Relaxed crystal structures

Zn2Ge2As3P (C2), relaxed in r2SCAN:
{"group": "C2", "cell": {"a": 12.393, "b": 5.625, "c": 5.605, "beta": 116.63}, "sites": [["Zn", "4c", 0.1208, 0, 0.8612], ["Ge", "4c", 0.1236, 0.4862, 0.3786], ["As", "2a", 0, 0.7392, 0], ["As", "4c", 0.2499, 0.2404, 0.2488], ["P", "2b", 0, 0.2484, 0.5]]}

WZn7Ge8As12P4 (P1), relaxed in r2SCAN:
{"group": "P1", "cell": {"a": 7.94, "b": 12.469, "c": 7.948, "alpha": 108.39, "beta": 89.79, "gamma": 71.61}, "sites": [["W", "1a", 0.1869, 0.3777, 0.3182], ["Zn", "1a", 0.0647, 0.1192, 0.9321], ["Zn", "1a", 0.4308, 0.8791, 0.5695], ["Zn", "1a", 0.3169, 0.6231, 0.1771], ["Zn", "1a", 0.6813, 0.3793, 0.8197], ["Zn", "1a", 0.5749, 0.1198, 0.4284], ["Zn", "1a", 0.9304, 0.8798, 0.0705], ["Zn", "1a", 0.8237, 0.6208, 0.6831], ["Ge", "1a", 0.1936, 0.3812, 0.8205], ["Ge", "1a", 0.0697, 0.1213, 0.4457], ["Ge", "1a", 0.4469, 0.876, 0.0669], ["Ge", "1a", 0.3172, 0.6264, 0.6978], ["Ge", "1a", 0.7013, 0.3737, 0.3173], ["Ge", "1a", 0.5687, 0.1216, 0.9451], ["Ge", "1a", 0.9467, 0.8764, 0.5679], ["Ge", "1a", 0.8172, 0.6254, 0.1993], ["As", "1a", 0.6302, -0.0004, 0.6283], ["As", "1a", 0.7573, 0.249, 0.5062], ["As", "1a", 0.2573, 0.2516, 0.5019], ["As", "1a", 0.878, 0.5023, 0.8839], ["As", "1a", 0.0035, 0.7519, 0.7577], ["As", "1a", 0.5091, 0.7499, 0.753], ["As", "1a", 0.1307, -0.0013, 0.1294], ["As", "1a", 0.2506, 0.2507, 0.009], ["As", "1a", 0.7536, 0.2494, 0.0035], ["As", "1a", 0.3776, 0.5002, 0.3779], ["As", "1a", 0.5026, 0.7509, 0.2561], ["As", "1a", 0.005, 0.7516, 0.2545], ["P", "1a", 0.1266, -0.0006, 0.6276], ["P", "1a", 0.3766, 0.5017, 0.8747], ["P", "1a", 0.6266, -0.0008, 0.1258], ["P", "1a", 0.8895, 0.4967, 0.3769]]}

MoZn7Ge8As12P4 (P1), relaxed in r2SCAN:
{"group": "P1", "cell": {"a": 7.939, "b": 12.455, "c": 7.946, "alpha": 108.39, "beta": 89.78, "gamma": 71.6}, "sites": [["Mo", "1a", 0.1859, 0.3781, 0.3185], ["Zn", "1a", 0.0657, 0.1194, 0.932], ["Zn", "1a", 0.4308, 0.8792, 0.5696], ["Zn", "1a", 0.3172, 0.6227, 0.1779], ["Zn", "1a", 0.6813, 0.3794, 0.8198], ["Zn", "1a", 0.5738, 0.1201, 0.4288], ["Zn", "1a", 0.9304, 0.8797, 0.0705], ["Zn", "1a", 0.8235, 0.6208, 0.6825], ["Ge", "1a", 0.1942, 0.3803, 0.8202], ["Ge", "1a", 0.0694, 0.1217, 0.4459], ["Ge", "1a", 0.4469, 0.8761, 0.0671], ["Ge", "1a", 0.3177, 0.6259, 0.6977], ["Ge", "1a", 0.7006, 0.3742, 0.3174], ["Ge", "1a", 0.5686, 0.122, 0.9453], ["Ge", "1a", 0.9467, 0.8764, 0.568], ["Ge", "1a", 0.8171, 0.6251, 0.1988], ["As", "1a", 0.6302, -0.0003, 0.6287], ["As", "1a", 0.7567, 0.2492, 0.5061], ["As", "1a", 0.2568, 0.2513, 0.5024], ["As", "1a", 0.8785, 0.502, 0.8833], ["As", "1a", 0.0039, 0.7517, 0.7575], ["As", "1a", 0.5088, 0.7499, 0.7533], ["As", "1a", 0.1307, -0.0011, 0.1297], ["As", "1a", 0.2513, 0.2504, 0.0085], ["As", "1a", 0.7541, 0.2495, 0.0037], ["As", "1a", 0.3784, 0.5003, 0.3785], ["As", "1a", 0.5027, 0.7508, 0.2562], ["As", "1a", 0.0049, 0.7513, 0.2545], ["P", "1a", 0.1265, -0.0005, 0.6275], ["P", "1a", 0.3765, 0.5014, 0.8751], ["P", "1a", 0.6265, -0.0007, 0.1259], ["P", "1a", 0.8871, 0.4974, 0.3767]]}

IrZn7Ge8As12P4 (P1), relaxed in r2SCAN:
{"group": "P1", "cell": {"a": 7.965, "b": 12.379, "c": 7.953, "alpha": 108.68, "beta": 89.77, "gamma": 71.41}, "sites": [["Ir", "1a", 0.1817, 0.3806, 0.3239], ["Zn", "1a", 0.0653, 0.1208, 0.9333], ["Zn", "1a", 0.4304, 0.8788, 0.5696], ["Zn", "1a", 0.3172, 0.6224, 0.1772], ["Zn", "1a", 0.6811, 0.3791, 0.8197], ["Zn", "1a", 0.5741, 0.12, 0.4306], ["Zn", "1a", 0.9303, 0.8793, 0.0706], ["Zn", "1a", 0.8233, 0.6191, 0.6808], ["Ge", "1a", 0.1949, 0.3795, 0.8203], ["Ge", "1a", 0.0704, 0.1245, 0.4466], ["Ge", "1a", 0.4474, 0.8745, 0.0662], ["Ge", "1a", 0.317, 0.6217, 0.6912], ["Ge", "1a", 0.6995, 0.3754, 0.3178], ["Ge", "1a", 0.5621, 0.1262, 0.9507], ["Ge", "1a", 0.9453, 0.8775, 0.5698], ["Ge", "1a", 0.8203, 0.621, 0.1997], ["As", "1a", 0.627, 0.0014, 0.6326], ["As", "1a", 0.7565, 0.2499, 0.5055], ["As", "1a", 0.2585, 0.2548, 0.5021], ["As", "1a", 0.8795, 0.5007, 0.8823], ["As", "1a", 0.0045, 0.7501, 0.756], ["As", "1a", 0.5075, 0.7473, 0.7499], ["As", "1a", 0.131, -0.0005, 0.1307], ["As", "1a", 0.2427, 0.2583, 0.0195], ["As", "1a", 0.7529, 0.25, 0.0045], ["As", "1a", 0.3777, 0.4941, 0.3696], ["As", "1a", 0.5053, 0.7488, 0.2561], ["As", "1a", 0.0039, 0.7502, 0.2556], ["P", "1a", 0.1267, 0.0009, 0.6274], ["P", "1a", 0.3763, 0.5004, 0.8736], ["P", "1a", 0.6248, 0, 0.1261], ["P", "1a", 0.8925, 0.4906, 0.3754]]}

IrZn7Ge8As12P4 (P1), relaxed in HSEsol:
{"group": "P1", "cell": {"a": 7.938, "b": 12.206, "c": 7.943, "alpha": 108.71, "beta": 89.84, "gamma": 70.86}, "sites": [["Ir", "1a", 0.1877, 0.3827, 0.323], ["Zn", "1a", 0.0683, 0.1205, 0.9331], ["Zn", "1a", 0.4309, 0.8792, 0.5713], ["Zn", "1a", 0.3186, 0.623, 0.1804], ["Zn", "1a", 0.6827, 0.3791, 0.8198], ["Zn", "1a", 0.5681, 0.1232, 0.4298], ["Zn", "1a", 0.9323, 0.8791, 0.0696], ["Zn", "1a", 0.8263, 0.6177, 0.6782], ["Ge", "1a", 0.1952, 0.3807, 0.8217], ["Ge", "1a", 0.0699, 0.1258, 0.4474], ["Ge", "1a", 0.4505, 0.8739, 0.0679], ["Ge", "1a", 0.32, 0.622, 0.6921], ["Ge", "1a", 0.7026, 0.3732, 0.3155], ["Ge", "1a", 0.5593, 0.128, 0.9513], ["Ge", "1a", 0.943, 0.8786, 0.5689], ["Ge", "1a", 0.8243, 0.6179, 0.2006], ["As", "1a", 0.6241, 0.0043, 0.6341], ["As", "1a", 0.7555, 0.2498, 0.5051], ["As", "1a", 0.2503, 0.2609, 0.5056], ["As", "1a", 0.8802, 0.5013, 0.8839], ["As", "1a", 0.0061, 0.7504, 0.7538], ["As", "1a", 0.5084, 0.7477, 0.7532], ["As", "1a", 0.1336, -0.0006, 0.1331], ["As", "1a", 0.2406, 0.2602, 0.0176], ["As", "1a", 0.7525, 0.2487, 0.0045], ["As", "1a", 0.386, 0.495, 0.3743], ["As", "1a", 0.5093, 0.7481, 0.2579], ["As", "1a", 0.0027, 0.7501, 0.257], ["P", "1a", 0.1241, 0.001, 0.626], ["P", "1a", 0.3758, 0.5014, 0.875], ["P", "1a", 0.6244, 0.0007, 0.1253], ["P", "1a", 0.895, 0.4849, 0.3737]]}

TaZn7Ge8As12P4 (P1), relaxed in r2SCAN:
{"group": "P1", "cell": {"a": 7.972, "b": 12.478, "c": 7.973, "alpha": 108.41, "beta": 89.73, "gamma": 71.6}, "sites": [["Ta", "1a", 0.1852, 0.3778, 0.3195], ["Zn", "1a", 0.0635, 0.1185, 0.9309], ["Zn", "1a", 0.4309, 0.8788, 0.5696], ["Zn", "1a", 0.3172, 0.6231, 0.1756], ["Zn", "1a", 0.6811, 0.379, 0.8198], ["Zn", "1a", 0.5771, 0.119, 0.4294], ["Zn", "1a", 0.9305, 0.8793, 0.0705], ["Zn", "1a", 0.8222, 0.6214, 0.6865], ["Ge", "1a", 0.1957, 0.3778, 0.8199], ["Ge", "1a", 0.0673, 0.1201, 0.4451], ["Ge", "1a", 0.4462, 0.8769, 0.0678], ["Ge", "1a", 0.3171, 0.6267, 0.7007], ["Ge", "1a", 0.6982, 0.3762, 0.3184], ["Ge", "1a", 0.5722, 0.1202, 0.9448], ["Ge", "1a", 0.9473, 0.8749, 0.5676], ["Ge", "1a", 0.8162, 0.6263, 0.1971], ["As", "1a", 0.632, -0.0019, 0.6283], ["As", "1a", 0.757, 0.2499, 0.5063], ["As", "1a", 0.2588, 0.2454, 0.5036], ["As", "1a", 0.8794, 0.5005, 0.8837], ["As", "1a", 0.0038, 0.7513, 0.7582], ["As", "1a", 0.5082, 0.7506, 0.7548], ["As", "1a", 0.1302, -0.0015, 0.1293], ["As", "1a", 0.2557, 0.2448, 0.0039], ["As", "1a", 0.7532, 0.2499, 0.0043], ["As", "1a", 0.3778, 0.5051, 0.3818], ["As", "1a", 0.502, 0.7515, 0.2557], ["As", "1a", 0.0052, 0.751, 0.2541], ["P", "1a", 0.1263, -0.0019, 0.6269], ["P", "1a", 0.3768, 0.5003, 0.8742], ["P", "1a", 0.6273, -0.0011, 0.1265], ["P", "1a", 0.8793, 0.5026, 0.3787]]}

TaZn7Ge8As12P4 (P1), relaxed in HSEsol:
{"group": "P1", "cell": {"a": 7.925, "b": 12.346, "c": 7.945, "alpha": 108.55, "beta": 89.61, "gamma": 71.56}, "sites": [["Ta", "1a", 0.1847, 0.3787, 0.3189], ["Zn", "1a", 0.0633, 0.1199, 0.9312], ["Zn", "1a", 0.4314, 0.8787, 0.5692], ["Zn", "1a", 0.3168, 0.623, 0.1755], ["Zn", "1a", 0.6813, 0.3791, 0.8195], ["Zn", "1a", 0.575, 0.1204, 0.4309], ["Zn", "1a", 0.931, 0.8792, 0.0701], ["Zn", "1a", 0.8239, 0.6207, 0.6854], ["Ge", "1a", 0.1952, 0.3783, 0.8198], ["Ge", "1a", 0.0676, 0.1201, 0.444], ["Ge", "1a", 0.4463, 0.8769, 0.0668], ["Ge", "1a", 0.3178, 0.6267, 0.6992], ["Ge", "1a", 0.6981, 0.3763, 0.3188], ["Ge", "1a", 0.5722, 0.1203, 0.9453], ["Ge", "1a", 0.947, 0.8753, 0.567], ["Ge", "1a", 0.8152, 0.6266, 0.197], ["As", "1a", 0.6326, -0.0011, 0.6297], ["As", "1a", 0.7581, 0.2501, 0.5052], ["As", "1a", 0.2557, 0.247, 0.5049], ["As", "1a", 0.8802, 0.5008, 0.8843], ["As", "1a", 0.0053, 0.7517, 0.7562], ["As", "1a", 0.5085, 0.7504, 0.7547], ["As", "1a", 0.1315, -0.0011, 0.1293], ["As", "1a", 0.2574, 0.2455, 0.0026], ["As", "1a", 0.7516, 0.2507, 0.0056], ["As", "1a", 0.3793, 0.5047, 0.3818], ["As", "1a", 0.5021, 0.7519, 0.2541], ["As", "1a", 0.0038, 0.7511, 0.2549], ["P", "1a", 0.1253, -0.0015, 0.6258], ["P", "1a", 0.3755, 0.5006, 0.8724], ["P", "1a", 0.6258, -0.0007, 0.1263], ["P", "1a", 0.8787, 0.502, 0.3761]]}

PdZn7Ge8As12P4 (P1), relaxed in r2SCAN:
{"group": "P1", "cell": {"a": 7.933, "b": 12.411, "c": 7.92, "alpha": 108.38, "beta": 89.61, "gamma": 71.92}, "sites": [["Pd", "1a", 0.1729, 0.3802, 0.3234], ["Zn", "1a", 0.0679, 0.1209, 0.9313], ["Zn", "1a", 0.4308, 0.879, 0.5695], ["Zn", "1a", 0.3175, 0.6202, 0.1801], ["Zn", "1a", 0.6809, 0.379, 0.8193], ["Zn", "1a", 0.5761, 0.1191, 0.4312], ["Zn", "1a", 0.9304, 0.8792, 0.0702], ["Zn", "1a", 0.8197, 0.621, 0.6814], ["Ge", "1a", 0.1959, 0.3774, 0.8193], ["Ge", "1a", 0.072, 0.1245, 0.4467], ["Ge", "1a", 0.4444, 0.8769, 0.0677], ["Ge", "1a", 0.3179, 0.6222, 0.6931], ["Ge", "1a", 0.6975, 0.3767, 0.3179], ["Ge", "1a", 0.5659, 0.1238, 0.9468], ["Ge", "1a", 0.948, 0.8753, 0.5679], ["Ge", "1a", 0.8153, 0.6238, 0.1982], ["As", "1a", 0.6324, -0.0014, 0.6303], ["As", "1a", 0.7584, 0.2501, 0.5055], ["As", "1a", 0.2645, 0.2494, 0.5036], ["As", "1a", 0.8802, 0.5002, 0.8812], ["As", "1a", 0.0055, 0.7494, 0.7563], ["As", "1a", 0.5059, 0.7497, 0.7536], ["As", "1a", 0.1295, 0.0007, 0.1308], ["As", "1a", 0.2518, 0.2517, 0.011], ["As", "1a", 0.755, 0.25, 0.004], ["As", "1a", 0.378, 0.4961, 0.3761], ["As", "1a", 0.5019, 0.7504, 0.2557], ["As", "1a", 0.005, 0.7494, 0.2538], ["P", "1a", 0.1274, -0.0001, 0.6265], ["P", "1a", 0.377, 0.4999, 0.8751], ["P", "1a", 0.6261, -0.0002, 0.126], ["P", "1a", 0.8773, 0.5009, 0.3771]]}

PtZn7Ge8As12P4 (P1), relaxed in r2SCAN:
{"group": "P1", "cell": {"a": 7.925, "b": 12.438, "c": 7.91, "alpha": 108.36, "beta": 89.64, "gamma": 71.95}, "sites": [["Pt", "1a", 0.1729, 0.3804, 0.3237], ["Zn", "1a", 0.0663, 0.1205, 0.931], ["Zn", "1a", 0.431, 0.8789, 0.5692], ["Zn", "1a", 0.318, 0.621, 0.1782], ["Zn", "1a", 0.6811, 0.3789, 0.8193], ["Zn", "1a", 0.5786, 0.1182, 0.4314], ["Zn", "1a", 0.9307, 0.8792, 0.0702], ["Zn", "1a", 0.8194, 0.6213, 0.683], ["Ge", "1a", 0.196, 0.3774, 0.8187], ["Ge", "1a", 0.0725, 0.1239, 0.4455], ["Ge", "1a", 0.4451, 0.8764, 0.067], ["Ge", "1a", 0.3169, 0.6225, 0.6928], ["Ge", "1a", 0.6977, 0.3769, 0.3182], ["Ge", "1a", 0.566, 0.1235, 0.9475], ["Ge", "1a", 0.9483, 0.8755, 0.5682], ["Ge", "1a", 0.8166, 0.6241, 0.1987], ["As", "1a", 0.6325, -0.0016, 0.6307], ["As", "1a", 0.7591, 0.2502, 0.5054], ["As", "1a", 0.2664, 0.2487, 0.5002], ["As", "1a", 0.8804, 0.5, 0.8817], ["As", "1a", 0.005, 0.7496, 0.7564], ["As", "1a", 0.5057, 0.7494, 0.7526], ["As", "1a", 0.1301, 0.0002, 0.13], ["As", "1a", 0.2503, 0.2517, 0.0135], ["As", "1a", 0.7542, 0.2502, 0.0042], ["As", "1a", 0.3756, 0.4967, 0.374], ["As", "1a", 0.5029, 0.7504, 0.2554], ["As", "1a", 0.0058, 0.7497, 0.2539], ["P", "1a", 0.1279, 0, 0.6261], ["P", "1a", 0.3771, 0.4997, 0.8738], ["P", "1a", 0.6265, -0.0005, 0.1261], ["P", "1a", 0.8821, 0.5001, 0.3779]]}

AuZn7Ge8As12P4 (P1), relaxed in r2SCAN:
{"group": "P1", "cell": {"a": 7.951, "b": 12.437, "c": 7.934, "alpha": 108.32, "beta": 89.73, "gamma": 71.78}, "sites": [["Au", "1a", 0.1703, 0.3818, 0.3222], ["Zn", "1a", 0.0671, 0.1197, 0.929], ["Zn", "1a", 0.4307, 0.8792, 0.5694], ["Zn", "1a", 0.3189, 0.6215, 0.1786], ["Zn", "1a", 0.6808, 0.3791, 0.8193], ["Zn", "1a", 0.5768, 0.1189, 0.4309], ["Zn", "1a", 0.9309, 0.8792, 0.0697], ["Zn", "1a", 0.8172, 0.6228, 0.685], ["Ge", "1a", 0.1969, 0.3763, 0.8179], ["Ge", "1a", 0.0701, 0.1237, 0.4473], ["Ge", "1a", 0.4442, 0.879, 0.0689], ["Ge", "1a", 0.3188, 0.6238, 0.6951], ["Ge", "1a", 0.6956, 0.378, 0.3183], ["Ge", "1a", 0.5683, 0.1231, 0.9445], ["Ge", "1a", 0.9483, 0.8738, 0.5664], ["Ge", "1a", 0.8147, 0.6246, 0.1971], ["As", "1a", 0.6339, -0.0024, 0.6291], ["As", "1a", 0.7571, 0.2509, 0.5058], ["As", "1a", 0.2641, 0.2459, 0.5053], ["As", "1a", 0.8808, 0.4995, 0.8813], ["As", "1a", 0.0057, 0.7491, 0.7563], ["As", "1a", 0.5045, 0.752, 0.7566], ["As", "1a", 0.129, 0.0013, 0.1313], ["As", "1a", 0.2546, 0.2466, 0.002], ["As", "1a", 0.7549, 0.2507, 0.0045], ["As", "1a", 0.381, 0.5016, 0.379], ["As", "1a", 0.5021, 0.7519, 0.255], ["As", "1a", 0.0054, 0.7489, 0.2527], ["P", "1a", 0.1261, -0.0017, 0.6251], ["P", "1a", 0.377, 0.4996, 0.8746], ["P", "1a", 0.6268, 0.0006, 0.1257], ["P", "1a", 0.8693, 0.5049, 0.3807]]}

RuZn8Ge7As12P4 (P1), relaxed in r2SCAN:
{"group": "P1", "cell": {"a": 7.925, "b": 12.367, "c": 7.922, "alpha": 108.46, "beta": 89.84, "gamma": 71.58}, "sites": [["Zn", "1a", 0.1809, 0.3792, 0.3197], ["Zn", "1a", 0.0679, 0.1229, 0.9296], ["Zn", "1a", 0.43, 0.8804, 0.569], ["Zn", "1a", 0.3174, 0.6208, 0.179], ["Zn", "1a", 0.6764, 0.3811, 0.8194], ["Zn", "1a", 0.5683, 0.1228, 0.4315], ["Zn", "1a", 0.9294, 0.8803, 0.069], ["Zn", "1a", 0.8207, 0.6208, 0.6797], ["Ru", "1a", 0.1952, 0.3796, 0.8192], ["Ge", "1a", 0.0689, 0.1252, 0.4457], ["Ge", "1a", 0.4455, 0.8775, 0.0674], ["Ge", "1a", 0.3181, 0.6244, 0.6976], ["Ge", "1a", 0.6952, 0.3775, 0.3172], ["Ge", "1a", 0.5646, 0.1249, 0.9462], ["Ge", "1a", 0.9453, 0.8774, 0.5674], ["Ge", "1a", 0.8163, 0.6239, 0.1937], ["As", "1a", 0.6296, 0.001, 0.6298], ["As", "1a", 0.7544, 0.2513, 0.5056], ["As", "1a", 0.2539, 0.2547, 0.5154], ["As", "1a", 0.8876, 0.4969, 0.8775], ["As", "1a", 0.0041, 0.7511, 0.7553], ["As", "1a", 0.5072, 0.7506, 0.7537], ["As", "1a", 0.1295, 0.0017, 0.1286], ["As", "1a", 0.2516, 0.2552, -0.0006], ["As", "1a", 0.7536, 0.2512, 0.0033], ["As", "1a", 0.3792, 0.5012, 0.3805], ["As", "1a", 0.5019, 0.7505, 0.2548], ["As", "1a", 0.0041, 0.751, 0.2537], ["P", "1a", 0.1254, 0.001, 0.6252], ["P", "1a", 0.3674, 0.4981, 0.874], ["P", "1a", 0.6246, 0.0017, 0.1272], ["P", "1a", 0.876, 0.5006, 0.3746]]}

OsZn8Ge7As12P4 (P1), relaxed in r2SCAN:
{"group": "P1", "cell": {"a": 7.928, "b": 12.374, "c": 7.927, "alpha": 108.46, "beta": 89.84, "gamma": 71.59}, "sites": [["Zn", "1a", 0.1809, 0.3792, 0.3197], ["Zn", "1a", 0.0676, 0.1222, 0.9293], ["Zn", "1a", 0.4301, 0.88, 0.5687], ["Zn", "1a", 0.3179, 0.6201, 0.1792], ["Zn", "1a", 0.6767, 0.38, 0.819], ["Zn", "1a", 0.5696, 0.1219, 0.4308], ["Zn", "1a", 0.9299, 0.8793, 0.0684], ["Zn", "1a", 0.8206, 0.6203, 0.6787], ["Os", "1a", 0.195, 0.3786, 0.8185], ["Ge", "1a", 0.0692, 0.1239, 0.4447], ["Ge", "1a", 0.4458, 0.8768, 0.0669], ["Ge", "1a", 0.3184, 0.6243, 0.6975], ["Ge", "1a", 0.6955, 0.3768, 0.3169], ["Ge", "1a", 0.5654, 0.1236, 0.9457], ["Ge", "1a", 0.9456, 0.8767, 0.567], ["Ge", "1a", 0.8159, 0.6239, 0.1939], ["As", "1a", 0.63, 0.0003, 0.6292], ["As", "1a", 0.7551, 0.2507, 0.5051], ["As", "1a", 0.2544, 0.254, 0.5144], ["As", "1a", 0.8873, 0.4963, 0.8771], ["As", "1a", 0.0043, 0.7503, 0.7547], ["As", "1a", 0.5074, 0.7503, 0.7533], ["As", "1a", 0.1298, 0.0008, 0.1277], ["As", "1a", 0.252, 0.2547, -0.0004], ["As", "1a", 0.7536, 0.2505, 0.0032], ["As", "1a", 0.3797, 0.5006, 0.3807], ["As", "1a", 0.5017, 0.7501, 0.2546], ["As", "1a", 0.0046, 0.7503, 0.2534], ["P", "1a", 0.1255, 0.0004, 0.6249], ["P", "1a", 0.3672, 0.497, 0.8735], ["P", "1a", 0.6253, 0.0006, 0.1269], ["P", "1a", 0.876, 0.5, 0.374]]}
